Relaxed structures: P-3m1 SnSe2(0001) on I-42d CuInS2(101)

8 cells of SnSe2(0001) on 3 of CuInS2(101), with [1-100] along [11-1]; the film is strained by +2.1% and −1.7% in the plane and +0.0% along its normal. The learned potential PET-MAD placed the film on the substrate, for up to three pairs of terminations. DFT then relaxed up to 6 Å on each side of the interface, with the rest of the substrate held and the rest of the film rigid, and the same atoms of each slab alone.

The interface (30 Cu, 30 In, 60 S, 64 Se and 32 Sn atoms), relaxed in r2SCAN+rVV10:
216
Lattice="-2.7485 6.1944 0 -13.7427 -6.1944 0 0 0 61.44" pbc="T T F"
S -12.39 -0.529 6.814
S -6.893 -0.529 6.814
S -1.396 -0.528 6.814
S -14.881 -2.906 8.015
S -9.383 -2.906 8.015
S -6.635 3.288 8.015
In -13.353 1.217 8.099
In -7.856 1.217 8.099
In -2.358 1.217 8.099
In -10.977 -1.175 8.679
In -5.48 -1.175 8.679
In -2.731 5.019 8.679
S -12.477 -5.368 9.596
S -9.729 0.827 9.596
S -4.232 0.827 9.596
Cu -13.845 -3.522 9.954
Cu -8.348 -3.522 9.954
Cu -5.6 2.672 9.954
S -12.506 -1.733 10.598
S -7.009 -1.733 10.598
S -4.26 4.461 10.598
Cu -13.725 0.115 11.2
Cu -8.227 0.115 11.2
Cu -2.73 0.115 11.2
S -9.634 -4.272 11.71
S -6.885 1.922 11.71
S -1.388 1.922 11.71
In -10.994 -2.343 12.458
In -5.497 -2.343 12.458
In -2.749 3.852 12.458
S -14.957 -0.489 13.074
S -9.46 -0.489 13.074
S -3.963 -0.489 13.074
In -13.743 -4.83 13.69
In -10.994 1.364 13.69
In -5.497 1.364 13.69
S -12.368 -2.906 14.448
S -6.871 -2.906 14.448
S -4.123 3.289 14.448
Cu -13.743 -1.123 14.921
Cu -8.246 -1.123 14.921
Cu -2.748 -1.123 14.921
S -12.528 0.73 15.537
S -7.031 0.73 15.537
S -1.534 0.73 15.537
Cu -10.994 -3.611 16.153
Cu -8.246 2.584 16.153
Cu -2.749 2.584 16.153
S -15.117 -1.828 16.626
S -9.62 -1.828 16.626
S -4.123 -1.828 16.626
In -13.743 -6.098 17.384
In -10.994 0.097 17.384
In -5.497 0.096 17.384
S -12.209 -4.244 18
S -9.46 1.95 18
S -3.963 1.95 18
In -13.743 -2.391 18.616
In -8.246 -2.391 18.616
In -5.497 3.803 18.616
S -12.368 -0.467 19.375
S -6.871 -0.467 19.375
S -1.374 -0.467 19.375
Cu -10.994 -4.878 19.848
Cu -8.246 1.316 19.848
Cu -2.749 1.316 19.848
S -9.78 -3.025 20.463
S -7.031 3.17 20.463
S -1.534 3.17 20.463
Cu -10.994 -1.171 21.079
Cu -5.497 -1.171 21.079
Cu -2.749 5.023 21.079
S -15.117 0.611 21.552
S -9.62 0.611 21.552
S -4.123 0.611 21.552
In -13.743 -3.659 22.311
In -8.246 -3.659 22.311
In -5.497 2.536 22.311
S -12.209 -1.805 22.927
S -6.712 -1.805 22.927
S -3.963 4.389 22.927
In -13.743 0.048 23.542
In -8.246 0.048 23.542
In -2.749 0.048 23.542
S -9.62 -4.222 24.301
S -6.871 1.973 24.301
S -1.374 1.973 24.301
Cu -10.994 -2.439 24.774
Cu -5.497 -2.439 24.774
Cu -2.749 3.755 24.774
S -15.277 -0.586 25.39
S -9.78 -0.586 25.39
S -4.282 -0.586 25.39
Cu -13.72 -4.908 25.987
Cu -5.519 1.248 26.017
Cu -10.967 1.294 25.997
S -4.123 3.024 26.442
S -12.375 -3.117 26.474
S -9.592 3.068 26.5
In -5.508 4.91 27.228
In -8.274 -1.252 27.253
In -13.765 -1.23 27.272
S -6.784 0.649 27.842
S -1.239 0.59 27.776
S -12.296 0.706 27.776
In -2.792 2.429 28.462
In -11.105 -3.68 28.552
In -8.31 2.496 28.588
S -15.107 -1.888 29.29
S -4.096 -1.773 29.292
S -9.721 -1.687 29.25
Cu -16.168 0.097 29.256
Cu -5.16 0.202 29.262
Cu -10.72 0.316 29.271
S -12.362 -4.553 30.407
S -4.093 1.773 30.373
S -9.793 1.949 30.412
Cu -5.327 3.569 30.673
Cu -14.124 -3.278 30.767
Cu -8.288 -2.456 30.796
Se -1.449 2.016 32.777
Se -4.642 4.288 32.841
Se -8.329 -1.285 32.884
Se -14.832 -0.414 32.904
Se -5.005 0.291 32.945
Se -7.951 2.684 32.924
Se -11.759 -2.624 32.969
Se -11.546 1.105 32.982
Sn -13.051 -4.523 34.418
Sn -2.351 4.006 34.423
Sn -2.802 0.072 34.458
Sn -9.3 0.889 34.463
Sn -5.866 2.399 34.53
Sn -9.638 -3.008 34.575
Sn -6.162 -1.48 34.562
Sn -12.715 -0.675 34.623
Se -0.587 -0.149 35.968
Se -3.629 2.182 35.98
Se -10.95 -4.798 36.115
Se -7.431 -3.3 36.092
Se -13.991 -2.53 36.086
Se -3.966 -1.708 36.114
Se -10.473 -0.909 36.119
Se -7.142 0.582 36.074
Se -11.797 -2.767 39.12
Se -8.361 -1.219 39.12
Se -14.889 -0.444 39.12
Se -4.926 0.33 39.12
Se -11.453 1.104 39.12
Se -1.49 1.878 39.12
Se -8.018 2.653 39.12
Se -4.582 4.201 39.12
Sn -13.057 -4.575 40.694
Sn -9.621 -3.026 40.694
Sn -6.185 -1.478 40.694
Sn -12.713 -0.703 40.694
Sn -2.75 0.071 40.694
Sn -9.277 0.845 40.694
Sn -5.842 2.394 40.694
Sn -2.406 3.942 40.694
Se -10.881 -4.831 42.269
Se -7.445 -3.283 42.269
Se -13.973 -2.508 42.269
Se -4.009 -1.734 42.269
Se -10.537 -0.96 42.269
Se -0.574 -0.186 42.269
Se -7.102 0.589 42.269
Se -3.666 2.137 42.269
Se -11.797 -2.767 45.34
Se -8.361 -1.219 45.34
Se -14.889 -0.444 45.34
Se -4.926 0.33 45.34
Se -11.453 1.104 45.34
Se -1.49 1.878 45.34
Se -8.018 2.653 45.34
Se -4.582 4.201 45.34
Sn -13.057 -4.575 46.914
Sn -9.621 -3.026 46.914
Sn -6.185 -1.478 46.914
Sn -12.713 -0.703 46.914
Sn -2.75 0.071 46.914
Sn -9.277 0.845 46.914
Sn -5.842 2.394 46.914
Sn -2.406 3.942 46.914
Se -10.881 -4.831 48.488
Se -7.445 -3.283 48.488
Se -13.973 -2.508 48.488
Se -4.009 -1.734 48.488
Se -10.537 -0.96 48.488
Se -0.574 -0.186 48.488
Se -7.102 0.589 48.488
Se -3.666 2.137 48.488
Se -11.797 -2.781 51.514
Se -8.361 -1.232 51.514
Se -14.889 -0.458 51.514
Se -4.925 0.316 51.514
Se -11.453 1.091 51.514
Se -1.49 1.865 51.514
Se -8.018 2.639 51.514
Se -4.582 4.188 51.514
Sn -13.06 -4.586 53.086
Sn -9.624 -3.038 53.086
Sn -6.189 -1.489 53.086
Sn -12.716 -0.715 53.086
Sn -2.753 0.06 53.086
Sn -9.281 0.834 53.086
Sn -5.845 2.382 53.086
Sn -2.409 3.931 53.086
Se -10.884 -4.841 54.653
Se -7.448 -3.292 54.653
Se -13.976 -2.518 54.653
Se -4.012 -1.744 54.653
Se -10.54 -0.97 54.653
Se -0.577 -0.195 54.653
Se -7.104 0.579 54.653
Se -3.669 2.128 54.653

The strained slab of P-3m1 SnSe2(0001) alone (64 Se and 32 Sn atoms), relaxed in r2SCAN+rVV10:
96
Lattice="-2.7485 6.1944 0 -13.7427 -6.1944 0 0 0 35.84" pbc="T T F"
Se -11.798 -2.772 7.073
Se -8.362 -1.222 7.073
Se -14.89 -0.449 7.073
Se -4.925 0.327 7.072
Se -11.452 1.101 7.073
Se -1.491 1.874 7.074
Se -8.018 2.649 7.072
Se -4.583 4.199 7.073
Sn -13.057 -4.575 8.64
Sn -9.621 -3.026 8.639
Sn -6.185 -1.476 8.639
Sn -12.713 -0.704 8.639
Sn -2.75 0.072 8.639
Sn -9.277 0.846 8.64
Sn -5.842 2.396 8.639
Sn -2.407 3.942 8.639
Se -10.883 -4.831 10.212
Se -7.447 -3.281 10.212
Se -13.977 -2.509 10.212
Se -4.012 -1.732 10.211
Se -10.539 -0.959 10.212
Se -0.577 -0.184 10.212
Se -7.104 0.591 10.212
Se -3.669 2.138 10.213
Se -11.8 -2.781 13.236
Se -8.364 -1.233 13.236
Se -14.892 -0.459 13.236
Se -4.929 0.316 13.236
Se -11.456 1.09 13.236
Se -1.493 1.864 13.236
Se -8.021 2.639 13.236
Se -4.585 4.187 13.236
Sn -13.06 -4.589 14.809
Sn -9.624 -3.04 14.809
Sn -6.188 -1.492 14.809
Sn -12.716 -0.718 14.809
Sn -2.753 0.057 14.809
Sn -9.281 0.831 14.809
Sn -5.845 2.38 14.809
Sn -2.409 3.928 14.809
Se -10.884 -4.845 16.384
Se -7.448 -3.297 16.384
Se -13.976 -2.522 16.384
Se -4.013 -1.748 16.384
Se -10.54 -0.974 16.384
Se -0.577 -0.2 16.384
Se -7.105 0.575 16.384
Se -3.669 2.123 16.384
Se -11.8 -2.781 19.455
Se -8.364 -1.233 19.455
Se -14.892 -0.459 19.455
Se -4.929 0.316 19.455
Se -11.456 1.09 19.455
Se -1.493 1.864 19.455
Se -8.021 2.639 19.455
Se -4.585 4.187 19.455
Sn -13.06 -4.589 21.029
Sn -9.624 -3.04 21.029
Sn -6.188 -1.492 21.029
Sn -12.716 -0.718 21.029
Sn -2.753 0.057 21.029
Sn -9.281 0.831 21.029
Sn -5.845 2.38 21.029
Sn -2.409 3.928 21.029
Se -10.884 -4.845 22.603
Se -7.448 -3.297 22.603
Se -13.976 -2.522 22.603
Se -4.013 -1.748 22.603
Se -10.54 -0.974 22.603
Se -0.577 -0.2 22.603
Se -7.105 0.575 22.603
Se -3.669 2.123 22.603
Se -11.8 -2.795 25.629
Se -8.364 -1.246 25.629
Se -14.892 -0.472 25.629
Se -4.928 0.302 25.629
Se -11.456 1.077 25.629
Se -1.493 1.851 25.629
Se -8.021 2.625 25.629
Se -4.585 4.174 25.629
Sn -13.063 -4.6 27.201
Sn -9.627 -3.052 27.201
Sn -6.192 -1.503 27.201
Sn -12.719 -0.729 27.201
Sn -2.756 0.046 27.201
Sn -9.284 0.82 27.201
Sn -5.848 2.368 27.201
Sn -2.412 3.917 27.201
Se -10.887 -4.855 28.768
Se -7.451 -3.307 28.768
Se -13.979 -2.532 28.768
Se -4.015 -1.758 28.768
Se -10.543 -0.984 28.768
Se -0.58 -0.209 28.768
Se -7.107 0.565 28.768
Se -3.672 2.114 28.768

The interface (30 Cu, 30 In, 60 S, 64 Se and 32 Sn atoms), relaxed in r2SCAN+rVV10:
216
Lattice="-2.7485 6.1944 0 -13.7427 -6.1944 0 0 0 61.44" pbc="T T F"
S -12.278 -4.136 6.63
S -9.529 2.058 6.63
S -4.032 2.058 6.63
Cu -13.749 -5.532 7.266
Cu -11 0.662 7.266
Cu -5.503 0.662 7.266
Cu -13.433 -2.775 7.918
Cu -7.936 -2.775 7.918
Cu -5.187 3.42 7.918
S -12.501 -0.626 8.097
S -7.004 -0.626 8.097
S -1.507 -0.626 8.097
In -11.098 -4.754 8.678
In -8.35 1.441 8.678
In -2.853 1.441 8.678
S -15.016 -2.957 9.461
S -9.519 -2.957 9.461
S -6.77 3.237 9.461
In -10.993 -1.04 10.046
In -5.496 -1.04 10.046
In -2.747 5.154 10.046
S -12.349 -5.336 10.785
S -9.6 0.859 10.785
S -4.103 0.859 10.785
Cu -13.73 -3.565 11.268
Cu -8.233 -3.566 11.268
Cu -5.484 2.629 11.268
S -12.528 -1.709 11.879
S -7.031 -1.709 11.879
S -4.282 4.486 11.879
Cu -13.743 0.145 12.495
Cu -8.246 0.145 12.495
Cu -2.749 0.145 12.495
S -9.62 -4.267 12.968
S -6.871 1.927 12.968
S -1.374 1.927 12.968
In -10.994 -2.343 13.727
In -5.497 -2.343 13.727
In -2.749 3.852 13.727
S -14.957 -0.489 14.343
S -9.46 -0.489 14.343
S -3.963 -0.489 14.343
In -13.743 -4.83 14.958
In -10.994 1.364 14.958
In -5.497 1.364 14.958
S -12.368 -2.906 15.717
S -6.871 -2.906 15.717
S -4.123 3.289 15.717
Cu -13.743 -1.123 16.19
Cu -8.246 -1.123 16.19
Cu -2.748 -1.123 16.19
S -12.528 0.73 16.806
S -7.031 0.73 16.806
S -1.534 0.73 16.806
Cu -10.994 -3.611 17.422
Cu -8.246 2.584 17.422
Cu -2.749 2.584 17.422
S -15.117 -1.828 17.894
S -9.62 -1.828 17.894
S -4.123 -1.828 17.894
In -13.743 -6.098 18.653
In -10.994 0.097 18.653
In -5.497 0.096 18.653
S -12.209 -4.244 19.269
S -9.46 1.95 19.269
S -3.963 1.95 19.269
In -13.743 -2.391 19.885
In -8.246 -2.391 19.885
In -5.497 3.803 19.885
S -12.368 -0.467 20.643
S -6.871 -0.467 20.643
S -1.374 -0.467 20.643
Cu -10.994 -4.878 21.116
Cu -8.246 1.316 21.116
Cu -2.749 1.316 21.116
S -9.78 -3.025 21.732
S -7.031 3.17 21.732
S -1.534 3.17 21.732
Cu -10.994 -1.171 22.348
Cu -5.497 -1.171 22.348
Cu -2.749 5.023 22.348
S -15.117 0.611 22.821
S -9.62 0.611 22.821
S -4.123 0.611 22.821
In -13.743 -3.659 23.579
In -8.246 -3.659 23.579
In -5.497 2.536 23.579
S -12.209 -1.805 24.195
S -6.712 -1.805 24.195
S -3.963 4.389 24.195
In -13.743 0.048 24.811
In -8.246 0.048 24.811
In -2.749 0.048 24.811
S -9.634 -4.221 25.564
S -6.879 1.975 25.569
S -1.387 1.976 25.571
Cu -11.012 -2.432 26.071
Cu -5.501 -2.419 26.067
Cu -2.762 3.771 26.077
S -9.767 -0.585 26.649
S -15.26 -0.572 26.659
S -4.264 -0.572 26.663
Cu -13.841 -4.995 27.33
Cu -11.086 1.191 27.307
Cu -5.571 1.219 27.322
S -12.468 -3.152 27.698
S -9.734 3.044 27.666
S -4.223 3.072 27.711
In -13.694 -1.116 28.548
In -8.22 -1.134 28.55
In -2.74 -1.113 28.587
S -6.627 0.588 29.248
In -7.908 2.623 29.214
In -10.639 -3.552 29.261
S -12.104 0.608 29.263
S -1.158 0.633 29.274
In -2.415 2.689 29.304
S -4.2 -1.767 30.412
S -15.16 -1.651 30.398
S -9.686 -1.699 30.393
Se -13.296 -5.251 33.101
Se -9.874 -3.727 33.128
Se -6.462 -2.143 33.108
Se -12.931 -1.365 33.098
Se -9.521 0.234 33.125
Se -6.069 1.727 33.115
Se -2.968 -0.538 33.16
Se -2.707 3.24 33.153
Sn -14.201 -3.191 34.649
Sn -10.789 -1.624 34.679
Sn -7.348 -0.058 34.684
Sn -13.866 0.699 34.698
Sn -10.431 2.247 34.716
Sn -7.003 3.793 34.652
Sn -3.571 5.359 34.726
Sn -3.914 1.477 34.767
Se -8.616 -1.876 36.249
Se -15.116 -1.13 36.239
Se -12.045 -3.432 36.255
Se -5.181 -0.363 36.266
Se -11.685 0.427 36.276
Se -1.694 1.236 36.294
Se -8.238 2.004 36.266
Se -4.854 3.552 36.285
Se -13.292 -5.245 39.312
Se -9.856 -3.696 39.312
Se -6.42 -2.147 39.312
Se -12.948 -1.373 39.312
Se -2.985 -0.599 39.312
Se -9.512 0.176 39.312
Se -6.077 1.724 39.312
Se -2.641 3.273 39.312
Sn -14.208 -3.181 40.886
Sn -10.772 -1.632 40.886
Sn -7.337 -0.083 40.886
Sn -13.864 0.691 40.886
Sn -3.901 1.465 40.886
Sn -10.429 2.24 40.886
Sn -6.993 3.788 40.886
Sn -3.557 5.337 40.886
Se -12.032 -3.437 42.461
Se -8.596 -1.888 42.461
Se -15.124 -1.114 42.461
Se -5.161 -0.34 42.461
Se -11.688 0.434 42.461
Se -1.725 1.209 42.461
Se -8.253 1.983 42.461
Se -4.817 3.532 42.461
Se -13.292 -5.245 45.532
Se -9.856 -3.696 45.532
Se -6.42 -2.147 45.532
Se -12.948 -1.373 45.532
Se -2.985 -0.599 45.532
Se -9.512 0.176 45.532
Se -6.077 1.724 45.532
Se -2.641 3.273 45.532
Sn -14.208 -3.181 47.106
Sn -10.772 -1.632 47.106
Sn -7.337 -0.083 47.106
Sn -13.864 0.691 47.106
Sn -3.901 1.465 47.106
Sn -10.429 2.24 47.106
Sn -6.993 3.788 47.106
Sn -3.557 5.337 47.106
Se -12.032 -3.437 48.68
Se -8.596 -1.888 48.68
Se -15.124 -1.114 48.68
Se -5.161 -0.34 48.68
Se -11.688 0.434 48.68
Se -1.725 1.209 48.68
Se -8.253 1.983 48.68
Se -4.817 3.532 48.68
Se -13.292 -5.258 51.706
Se -9.856 -3.709 51.706
Se -6.42 -2.161 51.706
Se -12.948 -1.386 51.706
Se -2.985 -0.612 51.706
Se -9.512 0.162 51.706
Se -6.077 1.711 51.706
Se -2.641 3.259 51.706
Sn -14.211 -3.192 53.278
Sn -10.775 -1.643 53.278
Sn -7.34 -0.095 53.278
Sn -13.868 0.68 53.278
Sn -3.904 1.454 53.278
Sn -10.432 2.228 53.278
Sn -6.996 3.777 53.278
Sn -3.561 5.325 53.278
Se -12.035 -3.447 54.845
Se -8.599 -1.898 54.845
Se -15.127 -1.124 54.845
Se -5.164 -0.35 54.845
Se -11.691 0.425 54.845
Se -1.728 1.199 54.845
Se -8.256 1.973 54.845
Se -4.82 3.522 54.845
